Relaxed structures from a DFT study of the etch step *PtO + *O → PtO2(g) (the Pt is an adatom, and takes O from the terrace) on Pt(111) with 3.7 O per nm² on its terrace

They can include metastable forms and reference structures, such as a clean host or a free molecule. Learned potentials proposed many of the starting structures, and made any amorphous part.

A slab (O5Pt65), relaxed in r2SCAN+rVV10 with the first 32 atoms held:
70
Lattice="11.1024 0 0 -5.5512 9.615 0 0 0 22.5" pbc="T T F"
Pt 0 1.603 6
Pt 2.776 1.603 6
Pt 5.551 1.603 6
Pt 8.327 1.603 6
Pt -1.388 4.006 6
Pt 1.388 4.006 6
Pt 4.163 4.006 6
Pt 6.939 4.006 6
Pt -2.776 6.41 6
Pt 0 6.41 6
Pt 2.776 6.41 6
Pt 5.551 6.41 6
Pt -4.163 8.814 6
Pt -1.388 8.814 6
Pt 1.388 8.814 6
Pt 4.163 8.814 6
Pt 1.388 0.801 8.266
Pt 4.163 0.801 8.266
Pt 6.939 0.801 8.266
Pt 9.715 0.801 8.266
Pt 0 3.205 8.266
Pt 2.776 3.205 8.266
Pt 5.551 3.205 8.266
Pt 8.327 3.205 8.266
Pt -1.388 5.609 8.266
Pt 1.388 5.609 8.266
Pt 4.163 5.609 8.266
Pt 6.939 5.609 8.266
Pt -2.776 8.012 8.266
Pt 0 8.012 8.266
Pt 2.776 8.012 8.266
Pt 5.551 8.012 8.266
Pt 1.41 2.378 10.515
Pt 4.146 2.374 10.511
Pt 6.907 2.374 10.543
Pt 9.7 2.392 10.492
Pt -0.061 4.816 10.549
Pt 2.77 4.813 10.501
Pt 8.305 4.804 10.479
Pt -4.181 7.245 10.492
Pt 1.403 7.206 10.543
Pt -1.402 7.26 10.506
Pt -0.002 9.6 10.514
Pt 5.541 9.61 10.502
Pt 2.771 0.017 10.636
Pt 8.328 0.001 10.621
Pt 5.578 4.812 10.574
Pt 4.136 7.204 10.556
Pt 1.266 4.029 12.693
Pt 4.215 3.994 12.718
Pt -2.811 6.392 12.718
Pt -0.035 1.624 12.763
Pt 5.612 1.622 12.788
Pt -1.387 4.038 12.83
Pt -0.037 6.335 12.784
Pt 5.571 6.364 12.83
Pt -4.11 8.91 12.831
Pt 8.347 1.549 12.872
Pt 6.894 4.047 12.855
Pt 2.779 6.451 12.89
Pt -1.487 8.753 12.886
Pt 1.437 8.853 12.874
Pt 4.13 8.866 12.894
Pt 2.626 1.805 13.137
O 4.185 0.858 13.982
O 8.32 3.214 14.015
O 0.035 7.95 13.985
O 5.582 8.031 13.989
Pt 2.723 4.074 14.756
O 2.745 5.962 14.817

A slab (O5Pt65), relaxed in r2SCAN+rVV10 with the first 32 atoms held:
70
Lattice="11.1024 0 0 -5.5512 9.615 0 0 0 22.5" pbc="T T F"
Pt 0 1.603 6
Pt 2.776 1.603 6
Pt 5.551 1.603 6
Pt 8.327 1.603 6
Pt -1.388 4.006 6
Pt 1.388 4.006 6
Pt 4.163 4.006 6
Pt 6.939 4.006 6
Pt -2.776 6.41 6
Pt 0 6.41 6
Pt 2.776 6.41 6
Pt 5.551 6.41 6
Pt -4.163 8.814 6
Pt -1.388 8.814 6
Pt 1.388 8.814 6
Pt 4.163 8.814 6
Pt 1.388 0.801 8.266
Pt 4.163 0.801 8.266
Pt 6.939 0.801 8.266
Pt 9.715 0.801 8.266
Pt 0 3.205 8.266
Pt 2.776 3.205 8.266
Pt 5.551 3.205 8.266
Pt 8.327 3.205 8.266
Pt -1.388 5.609 8.266
Pt 1.388 5.609 8.266
Pt 4.163 5.609 8.266
Pt 6.939 5.609 8.266
Pt -2.776 8.012 8.266
Pt 0 8.012 8.266
Pt 2.776 8.012 8.266
Pt 5.551 8.012 8.266
Pt 2.776 0.042 10.522
Pt 8.328 0.005 10.494
Pt 11.083 0.008 10.493
Pt -1.403 2.443 10.543
Pt 4.154 2.389 10.51
Pt -2.787 4.844 10.512
Pt -0.008 4.809 10.478
Pt 2.782 4.828 10.509
Pt 5.555 4.798 10.493
Pt -4.152 7.223 10.53
Pt 0.006 9.613 10.491
Pt 1.379 2.367 10.57
Pt 6.94 2.398 10.604
Pt 1.391 7.184 10.578
Pt 4.153 7.227 10.634
Pt -1.418 7.251 10.573
Pt 4.261 4.016 12.683
Pt 1.278 4.09 12.681
Pt -4.173 8.91 12.736
Pt -1.428 3.962 12.791
Pt 0.095 6.494 12.808
Pt 5.476 6.462 12.805
Pt -1.389 8.805 12.792
Pt 1.397 8.851 12.769
Pt 5.61 1.623 12.858
Pt 8.273 1.601 12.863
Pt 0.048 1.662 12.855
Pt 6.975 3.939 12.855
Pt -2.809 6.584 12.944
Pt 4.177 8.775 12.854
Pt 2.678 1.762 13.046
Pt 2.768 6.471 13.031
O 4.181 0.804 14.001
O 9.724 0.803 14.012
O -1.319 5.604 13.955
O 6.861 5.591 13.99
Pt 2.764 3.973 14.732
O 2.775 5.859 14.901

A slab (O5Pt65), relaxed in r2SCAN+rVV10 with the first 32 atoms held:
70
Lattice="11.1024 0 0 -5.5512 9.615 0 0 0 22.5" pbc="T T F"
Pt 0 1.603 6
Pt 2.776 1.603 6
Pt 5.551 1.603 6
Pt 8.327 1.603 6
Pt -1.388 4.006 6
Pt 1.388 4.006 6
Pt 4.163 4.006 6
Pt 6.939 4.006 6
Pt -2.776 6.41 6
Pt 0 6.41 6
Pt 2.776 6.41 6
Pt 5.551 6.41 6
Pt -4.163 8.814 6
Pt -1.388 8.814 6
Pt 1.388 8.814 6
Pt 4.163 8.814 6
Pt 1.388 0.801 8.266
Pt 4.163 0.801 8.266
Pt 6.939 0.801 8.266
Pt 9.715 0.801 8.266
Pt 0 3.205 8.266
Pt 2.776 3.205 8.266
Pt 5.551 3.205 8.266
Pt 8.327 3.205 8.266
Pt -1.388 5.609 8.266
Pt 1.388 5.609 8.266
Pt 4.163 5.609 8.266
Pt 6.939 5.609 8.266
Pt -2.776 8.012 8.266
Pt 0 8.012 8.266
Pt 2.776 8.012 8.266
Pt 5.551 8.012 8.266
Pt -1.359 2.375 10.52
Pt 1.414 2.366 10.543
Pt 4.137 2.366 10.543
Pt 6.909 2.375 10.52
Pt -0.01 4.821 10.519
Pt 2.776 4.799 10.539
Pt 5.561 4.821 10.519
Pt 8.327 4.793 10.462
Pt 1.402 7.203 10.536
Pt 4.149 7.203 10.537
Pt -4.157 7.252 10.506
Pt -1.395 7.252 10.506
Pt -5.545 9.611 10.514
Pt -0.007 9.61 10.513
Pt 2.775 9.587 10.569
Pt 2.775 0.024 10.655
Pt 1.225 3.989 12.71
Pt 4.325 3.989 12.71
Pt -2.776 6.319 12.742
Pt -0.131 1.621 12.849
Pt 5.681 1.62 12.849
Pt 8.326 1.646 12.791
Pt -1.456 3.987 12.798
Pt 7.007 3.987 12.798
Pt -0.036 6.304 12.774
Pt 5.587 6.304 12.776
Pt -4.089 8.741 12.839
Pt -1.463 8.741 12.84
Pt 2.775 6.5 12.858
Pt 1.447 8.873 12.857
Pt 4.103 8.873 12.857
Pt 2.776 2.003 13.398
O 1.286 0.796 14.001
O 4.266 0.795 14.002
O 0.047 7.938 13.961
O 5.504 7.94 13.96
Pt 2.776 4.28 14.706
O 2.775 6.154 14.812

A slab (O5Pt65, net moment 0.4 μB), relaxed in r2SCAN+rVV10 with the first 32 atoms held:
70
Lattice="11.1024 0 0 -5.5512 9.615 0 0 0 22.5" pbc="T T F"
Pt 0 1.603 6
Pt 2.776 1.603 6
Pt 5.551 1.603 6
Pt 8.327 1.603 6
Pt -1.388 4.006 6
Pt 1.388 4.006 6
Pt 4.163 4.006 6
Pt 6.939 4.006 6
Pt -2.776 6.41 6
Pt 0 6.41 6
Pt 2.776 6.41 6
Pt 5.551 6.41 6
Pt -4.163 8.814 6
Pt -1.388 8.814 6
Pt 1.388 8.814 6
Pt 4.163 8.814 6
Pt 1.388 0.801 8.266
Pt 4.163 0.801 8.266
Pt 6.939 0.801 8.266
Pt 9.715 0.801 8.266
Pt 0 3.205 8.266
Pt 2.776 3.205 8.266
Pt 5.551 3.205 8.266
Pt 8.327 3.205 8.266
Pt -1.388 5.609 8.266
Pt 1.388 5.609 8.266
Pt 4.163 5.609 8.266
Pt 6.939 5.609 8.266
Pt -2.776 8.012 8.266
Pt 0 8.012 8.266
Pt 2.776 8.012 8.266
Pt 5.551 8.012 8.266
Pt -1.358 2.385 10.516
Pt 1.402 2.377 10.55
Pt 4.15 2.38 10.522
Pt 6.959 2.4 10.476
Pt -2.752 4.802 10.474
Pt 2.78 4.805 10.512
Pt 5.576 4.824 10.518
Pt -4.139 7.241 10.5
Pt -1.373 7.23 10.495
Pt 1.406 7.207 10.544
Pt 4.155 7.211 10.533
Pt -5.544 9.608 10.521
Pt 0.005 9.611 10.502
Pt 0.019 4.819 10.552
Pt 2.775 9.589 10.58
Pt 2.777 0.027 10.677
Pt 4.297 4.028 12.711
Pt -2.742 6.325 12.75
Pt -0.121 1.649 12.819
Pt 5.638 1.648 12.76
Pt 8.311 1.648 12.805
Pt -1.416 3.99 12.803
Pt 1.345 4 12.767
Pt 7.014 3.983 12.802
Pt -0.02 6.321 12.835
Pt 5.589 6.296 12.772
Pt 2.761 6.465 12.843
Pt -1.415 8.837 12.823
Pt -4.089 8.672 12.862
Pt 1.435 8.892 12.883
Pt 4.091 8.87 12.858
Pt 2.985 1.69 13.112
O 1.314 0.794 13.876
O 5.487 7.921 13.97
O -0.001 8 13.983
O 2.798 6.074 14.786
Pt 2.914 4.207 14.893
O 3.127 2.353 14.994

A slab (O3Pt64), relaxed in r2SCAN+rVV10 with the first 32 atoms held:
67
Lattice="11.1024 0 0 -5.5512 9.615 0 0 0 22.5" pbc="T T F"
Pt 0 1.603 6
Pt 2.776 1.603 6
Pt 5.551 1.603 6
Pt 8.327 1.603 6
Pt -1.388 4.006 6
Pt 1.388 4.006 6
Pt 4.163 4.006 6
Pt 6.939 4.006 6
Pt -2.776 6.41 6
Pt 0 6.41 6
Pt 2.776 6.41 6
Pt 5.551 6.41 6
Pt -4.163 8.814 6
Pt -1.388 8.814 6
Pt 1.388 8.814 6
Pt 4.163 8.814 6
Pt 1.388 0.801 8.266
Pt 4.163 0.801 8.266
Pt 6.939 0.801 8.266
Pt 9.715 0.801 8.266
Pt 0 3.205 8.266
Pt 2.776 3.205 8.266
Pt 5.551 3.205 8.266
Pt 8.327 3.205 8.266
Pt -1.388 5.609 8.266
Pt 1.388 5.609 8.266
Pt 4.163 5.609 8.266
Pt 6.939 5.609 8.266
Pt -2.776 8.012 8.266
Pt 0 8.012 8.266
Pt 2.776 8.012 8.266
Pt 5.551 8.012 8.266
Pt 5.558 0.004 10.506
Pt -1.359 2.38 10.53
Pt 1.389 2.388 10.508
Pt 4.138 2.389 10.524
Pt 6.941 2.407 10.483
Pt 0.002 4.832 10.541
Pt 2.78 4.801 10.492
Pt 5.558 4.833 10.537
Pt 8.331 4.793 10.487
Pt -4.159 7.233 10.539
Pt -1.379 7.21 10.509
Pt 1.387 7.214 10.516
Pt 4.174 7.216 10.509
Pt -5.54 9.608 10.531
Pt -2.766 9.587 10.589
Pt 2.776 9.586 10.574
Pt -2.756 6.327 12.749
Pt -0.093 1.667 12.834
Pt 5.59 1.657 12.779
Pt 8.294 1.657 12.796
Pt -1.41 3.995 12.804
Pt 1.41 3.997 12.776
Pt 4.186 4.008 12.799
Pt 6.96 3.987 12.819
Pt 5.54 6.276 12.837
Pt 2.777 6.381 12.752
Pt -1.403 8.851 12.809
Pt 4.087 8.857 12.839
Pt 2.889 1.711 12.854
Pt 0.01 6.29 12.855
Pt -4.053 8.722 12.899
Pt 1.454 8.864 12.862
O 1.399 0.889 13.932
O 5.491 7.946 13.961
O 0.01 7.993 13.962

A slab (O3Pt64), relaxed in r2SCAN+rVV10 with the first 32 atoms held:
67
Lattice="11.1024 0 0 -5.5512 9.615 0 0 0 22.5" pbc="T T F"
Pt 0 1.603 6
Pt 2.776 1.603 6
Pt 5.551 1.603 6
Pt 8.327 1.603 6
Pt -1.388 4.006 6
Pt 1.388 4.006 6
Pt 4.163 4.006 6
Pt 6.939 4.006 6
Pt -2.776 6.41 6
Pt 0 6.41 6
Pt 2.776 6.41 6
Pt 5.551 6.41 6
Pt -4.163 8.814 6
Pt -1.388 8.814 6
Pt 1.388 8.814 6
Pt 4.163 8.814 6
Pt 1.388 0.801 8.266
Pt 4.163 0.801 8.266
Pt 6.939 0.801 8.266
Pt 9.715 0.801 8.266
Pt 0 3.205 8.266
Pt 2.776 3.205 8.266
Pt 5.551 3.205 8.266
Pt 8.327 3.205 8.266
Pt -1.388 5.609 8.266
Pt 1.388 5.609 8.266
Pt 4.163 5.609 8.266
Pt 6.939 5.609 8.266
Pt -2.776 8.012 8.266
Pt 0 8.012 8.266
Pt 2.776 8.012 8.266
Pt 5.551 8.012 8.266
Pt -1.385 2.406 10.508
Pt 1.381 2.408 10.512
Pt 4.17 2.408 10.511
Pt 6.937 2.406 10.508
Pt -0.001 4.805 10.508
Pt 5.552 4.805 10.509
Pt -4.161 7.213 10.508
Pt -1.391 7.213 10.508
Pt 1.391 7.213 10.488
Pt 4.16 7.213 10.488
Pt -2.776 9.607 10.511
Pt 2.776 9.612 10.488
Pt 0.027 0.016 10.583
Pt 5.524 0.017 10.583
Pt -2.775 4.808 10.606
Pt 2.776 4.776 10.584
Pt 2.776 1.603 12.736
Pt 8.327 1.565 12.751
Pt 0.033 6.429 12.751
Pt 5.518 6.429 12.751
Pt 2.776 6.458 12.809
Pt 1.429 8.79 12.808
Pt 4.123 8.791 12.808
Pt -0.014 1.518 12.86
Pt 5.565 1.519 12.86
Pt -1.44 4.037 12.86
Pt 6.992 4.037 12.861
Pt 1.454 4.062 12.86
Pt 4.095 4.061 12.86
Pt -2.776 6.351 12.862
Pt -4.244 8.845 12.86
Pt -1.307 8.846 12.859
O 0.005 3.203 13.977
O 5.545 3.204 13.975
O -2.774 8.021 13.976

A slab (O3Pt64), relaxed in r2SCAN+rVV10 with the first 32 atoms held:
67
Lattice="11.1024 0 0 -5.5512 9.615 0 0 0 22.5" pbc="T T F"
Pt 0 1.603 6
Pt 2.776 1.603 6
Pt 5.551 1.603 6
Pt 8.327 1.603 6
Pt -1.388 4.006 6
Pt 1.388 4.006 6
Pt 4.163 4.006 6
Pt 6.939 4.006 6
Pt -2.776 6.41 6
Pt 0 6.41 6
Pt 2.776 6.41 6
Pt 5.551 6.41 6
Pt -4.163 8.814 6
Pt -1.388 8.814 6
Pt 1.388 8.814 6
Pt 4.163 8.814 6
Pt 1.388 0.801 8.266
Pt 4.163 0.801 8.266
Pt 6.939 0.801 8.266
Pt 9.715 0.801 8.266
Pt 0 3.205 8.266
Pt 2.776 3.205 8.266
Pt 5.551 3.205 8.266
Pt 8.327 3.205 8.266
Pt -1.388 5.609 8.266
Pt 1.388 5.609 8.266
Pt 4.163 5.609 8.266
Pt 6.939 5.609 8.266
Pt -2.776 8.012 8.266
Pt 0 8.012 8.266
Pt 2.776 8.012 8.266
Pt 5.551 8.012 8.266
Pt 8.314 0.001 10.504
Pt 1.382 2.402 10.487
Pt 6.933 2.392 10.505
Pt 9.679 2.383 10.539
Pt -2.775 4.84 10.533
Pt -0.005 4.804 10.487
Pt 2.77 4.805 10.515
Pt 5.544 4.806 10.509
Pt -1.395 7.211 10.505
Pt 4.158 7.206 10.509
Pt -5.523 9.6 10.534
Pt -2.78 9.61 10.505
Pt 4.188 2.419 10.571
Pt 1.413 7.225 10.571
Pt 6.912 7.196 10.568
Pt -0.032 9.597 10.556
Pt 0.001 1.628 12.803
Pt 2.714 1.61 12.777
Pt 8.414 1.654 12.848
Pt -1.366 3.995 12.802
Pt 1.346 3.983 12.786
Pt 6.94 3.975 12.753
Pt -0.025 6.354 12.777
Pt 5.608 6.444 12.808
Pt -1.342 8.841 12.802
Pt 4.136 8.832 12.753
Pt 5.467 1.657 12.866
Pt 4.131 3.926 12.861
Pt -2.76 6.289 12.873
Pt 2.69 6.424 12.861
Pt 1.392 8.714 12.865
Pt -4.261 8.889 12.872
O 6.947 0.806 13.948
O -2.776 8.013 13.946
O 4.165 5.609 13.969

A slab (O5Pt65), relaxed in r2SCAN+rVV10 with the first 32 atoms held:
70
Lattice="11.1024 0 0 -5.5512 9.615 0 0 0 22.5" pbc="T T F"
Pt 0 1.603 6
Pt 2.776 1.603 6
Pt 5.551 1.603 6
Pt 8.327 1.603 6
Pt -1.388 4.006 6
Pt 1.388 4.006 6
Pt 4.163 4.006 6
Pt 6.939 4.006 6
Pt -2.776 6.41 6
Pt 0 6.41 6
Pt 2.776 6.41 6
Pt 5.551 6.41 6
Pt -4.163 8.814 6
Pt -1.388 8.814 6
Pt 1.388 8.814 6
Pt 4.163 8.814 6
Pt 1.388 0.801 8.266
Pt 4.163 0.801 8.266
Pt 6.939 0.801 8.266
Pt 9.715 0.801 8.266
Pt 0 3.205 8.266
Pt 2.776 3.205 8.266
Pt 5.551 3.205 8.266
Pt 8.327 3.205 8.266
Pt -1.388 5.609 8.266
Pt 1.388 5.609 8.266
Pt 4.163 5.609 8.266
Pt 6.939 5.609 8.266
Pt -2.776 8.012 8.266
Pt 0 8.012 8.266
Pt 2.776 8.012 8.266
Pt 5.551 8.012 8.266
Pt 2.782 0.028 10.547
Pt 8.322 0.001 10.493
Pt 1.398 2.402 10.498
Pt 6.928 2.398 10.492
Pt -0.011 4.803 10.508
Pt 2.764 4.814 10.502
Pt 5.559 4.795 10.486
Pt -1.389 7.226 10.493
Pt 4.17 7.197 10.495
Pt 6.923 7.185 10.537
Pt -5.52 9.601 10.532
Pt 4.171 2.404 10.635
Pt 9.672 2.401 10.561
Pt -2.728 4.827 10.6
Pt 1.425 7.239 10.569
Pt -0.025 9.597 10.56
Pt -0.002 1.525 12.727
Pt 1.468 4.057 12.702
Pt 4.14 8.791 12.747
Pt 8.395 1.629 12.8
Pt 4.203 3.962 12.828
Pt 6.937 3.993 12.763
Pt -2.753 6.333 12.841
Pt -0.004 6.389 12.757
Pt 5.618 6.439 12.798
Pt -4.219 8.83 12.843
Pt -1.313 8.829 12.827
Pt 2.79 1.579 12.939
Pt 5.534 1.651 12.863
Pt 2.72 6.469 12.881
Pt 1.403 8.736 12.88
Pt -1.402 4.03 12.957
O 6.978 0.808 13.995
O 4.181 5.623 13.982
O -2.755 8.005 13.981
O 2.305 1.85 14.828
O -0.908 3.782 14.844
Pt 0.7 2.824 14.857

A slab (O5Pt65), relaxed in r2SCAN+rVV10 with the first 32 atoms held:
70
Lattice="11.1024 0 0 -5.5512 9.615 0 0 0 22.5" pbc="T T F"
Pt 0 1.603 6
Pt 2.776 1.603 6
Pt 5.551 1.603 6
Pt 8.327 1.603 6
Pt -1.388 4.006 6
Pt 1.388 4.006 6
Pt 4.163 4.006 6
Pt 6.939 4.006 6
Pt -2.776 6.41 6
Pt 0 6.41 6
Pt 2.776 6.41 6
Pt 5.551 6.41 6
Pt -4.163 8.814 6
Pt -1.388 8.814 6
Pt 1.388 8.814 6
Pt 4.163 8.814 6
Pt 1.388 0.801 8.266
Pt 4.163 0.801 8.266
Pt 6.939 0.801 8.266
Pt 9.715 0.801 8.266
Pt 0 3.205 8.266
Pt 2.776 3.205 8.266
Pt 5.551 3.205 8.266
Pt 8.327 3.205 8.266
Pt -1.388 5.609 8.266
Pt 1.388 5.609 8.266
Pt 4.163 5.609 8.266
Pt 6.939 5.609 8.266
Pt -2.776 8.012 8.266
Pt 0 8.012 8.266
Pt 2.776 8.012 8.266
Pt 5.551 8.012 8.266
Pt 8.32 0.001 10.48
Pt 1.39 2.404 10.507
Pt 6.924 2.405 10.502
Pt 9.701 2.422 10.511
Pt -0.019 4.818 10.506
Pt 2.79 4.809 10.538
Pt 5.561 4.795 10.504
Pt -1.39 7.236 10.492
Pt 1.419 7.209 10.521
Pt 4.167 7.198 10.498
Pt 6.925 7.189 10.53
Pt -5.529 9.597 10.53
Pt 2.782 0.026 10.552
Pt 5.524 0.016 10.58
Pt 4.143 2.416 10.597
Pt -2.758 4.81 10.635
Pt -0.047 1.524 12.718
Pt 1.409 4.081 12.702
Pt 8.339 1.574 12.764
Pt 4.1 3.959 12.841
Pt 7.017 4.033 12.829
Pt -2.74 6.36 12.831
Pt -0.003 6.439 12.759
Pt 5.609 6.459 12.79
Pt -4.237 8.841 12.841
Pt 1.41 8.821 12.809
Pt 4.117 8.813 12.768
Pt 2.787 1.543 12.899
Pt 5.614 1.495 12.876
Pt 2.673 6.522 12.874
Pt -1.296 8.838 12.89
Pt -1.381 4.006 12.958
O 5.626 3.162 13.983
O 4.141 5.692 13.953
O -2.766 8.012 13.984
O 2.337 1.835 14.797
O -0.896 3.732 14.844
Pt 0.723 2.786 14.851

A slab (O5Pt65), relaxed in r2SCAN+rVV10 with the first 32 atoms held:
70
Lattice="11.1024 0 0 -5.5512 9.615 0 0 0 22.5" pbc="T T F"
Pt 0 1.603 6
Pt 2.776 1.603 6
Pt 5.551 1.603 6
Pt 8.327 1.603 6
Pt -1.388 4.006 6
Pt 1.388 4.006 6
Pt 4.163 4.006 6
Pt 6.939 4.006 6
Pt -2.776 6.41 6
Pt 0 6.41 6
Pt 2.776 6.41 6
Pt 5.551 6.41 6
Pt -4.163 8.814 6
Pt -1.388 8.814 6
Pt 1.388 8.814 6
Pt 4.163 8.814 6
Pt 1.388 0.801 8.266
Pt 4.163 0.801 8.266
Pt 6.939 0.801 8.266
Pt 9.715 0.801 8.266
Pt 0 3.205 8.266
Pt 2.776 3.205 8.266
Pt 5.551 3.205 8.266
Pt 8.327 3.205 8.266
Pt -1.388 5.609 8.266
Pt 1.388 5.609 8.266
Pt 4.163 5.609 8.266
Pt 6.939 5.609 8.266
Pt -2.776 8.012 8.266
Pt 0 8.012 8.266
Pt 2.776 8.012 8.266
Pt 5.551 8.012 8.266
Pt 2.795 0.028 10.545
Pt -1.393 2.42 10.503
Pt 1.402 2.395 10.49
Pt 6.933 2.403 10.482
Pt -0.008 4.809 10.514
Pt 2.775 4.84 10.536
Pt 5.563 4.796 10.488
Pt -1.396 7.235 10.498
Pt 1.417 7.21 10.536
Pt 4.165 7.199 10.519
Pt 6.927 7.186 10.528
Pt 2.779 9.613 10.497
Pt 4.147 2.413 10.595
Pt -2.728 4.826 10.61
Pt 0.005 9.586 10.581
Pt 5.554 9.58 10.565
Pt -0.011 1.567 12.708
Pt 1.462 4.019 12.696
Pt -0.029 6.422 12.732
Pt 5.626 1.624 12.822
Pt 8.336 1.627 12.762
Pt 4.245 3.903 12.818
Pt 6.955 3.969 12.793
Pt -2.756 6.333 12.842
Pt 5.633 6.429 12.79
Pt -4.181 8.846 12.818
Pt 4.227 8.85 12.825
Pt 2.841 1.589 12.943
Pt 2.67 6.374 12.91
Pt -1.286 8.854 12.89
Pt 1.34 8.904 12.852
Pt -1.419 4.013 12.961
O 4.24 5.559 13.965
O -2.751 8.014 13.982
O 2.781 8.104 13.996
O 2.323 1.829 14.828
O -0.902 3.748 14.84
Pt 0.713 2.797 14.86
